Relaxed point defects in La2N3H3 (P-1)

Each is one defect in a periodic cell, named by the atoms that it adds and removes. Nearby atoms may have rearranged, and its site needn't be the most stable one. Unless it was free, the lattice is the bulk crystal's, which may come from another functional.

One interstitial He atom (H24HeLa16N24), relaxed in r2SCAN with the lattice free:
65
Lattice="-2.123 7.6441 -6.0806 7.8484 2.0482 -6.061 16.7303 -5.3411 -18.1995" pbc="T T T"
H 21.331 2.827 -28.218
H 18.659 2.531 -26.457
H 22.793 -0.007 -26.187
N 19.23 2.209 -25.662
N 22.196 0.525 -25.531
La 17.967 4.172 -24.294
La 21.292 -1.389 -24.079
N 19.962 0.325 -22.953
N 16.734 2.446 -23.003
H 16.728 1.718 -22.268
La 18.871 -1.418 -21.224
La 15.831 4.109 -21.244
H 11.527 3.624 -20.359
H 14.945 1.649 -20.213
H 18.116 1.016 -20.14
N 11.006 4.113 -19.611
N 17.912 -3.158 -19.5
N 17.977 0.254 -19.455
N 14.768 2.406 -19.533
La 13.463 4.125 -18.432
La 16.761 -1.447 -18.152
La 13.399 0.344 -18.219
La 10.238 5.921 -18.185
N 12.509 2.223 -16.95
N 8.976 3.85 -16.872
N 15.845 -3.447 -16.829
N 15.559 0.566 -16.766
H 11.934 2.792 -16.304
H 11.956 -0.989 -16.183
H 15.339 -3.013 -16.039
H 15.399 -0.16 -16.047
H 9.122 4.442 -16.039
H 8.832 7.421 -16.046
H 13.368 -0.145 -14.274
H 6.949 4.516 -14.337
H 7.042 7.486 -14.322
H 10.425 5.399 -14.212
H 10.512 1.678 -14.125
N 6.905 3.832 -13.564
N 13.465 0.484 -13.461
N 6.52 7.863 -13.515
N 9.915 2.115 -13.402
La 5.7 5.856 -12.23
La 9.027 4.029 -12.129
La 8.977 0.208 -11.937
N 7.624 1.966 -10.842
N 4.467 4.072 -10.844
N 4.517 7.548 -10.84
N 11.471 0.228 -10.738
H 5.207 3.781 -10.183
H 7.675 2.629 -10.054
La 6.556 0.274 -9.112
La 3.582 5.796 -9.111
H 4.926 2.217 -8.014
N 2.436 4.061 -7.414
N 5.654 1.93 -7.337
La 1.137 5.771 -6.255
La 7.757 2.057 -6.071
La 4.405 0.07 -6.003
N 0.23 3.865 -4.812
N 3.202 2.181 -4.673
H -0.374 4.332 -4.114
H 3.786 1.824 -3.9
He 2.129 0.013 -3.072
H 1.002 1.594 -2.124
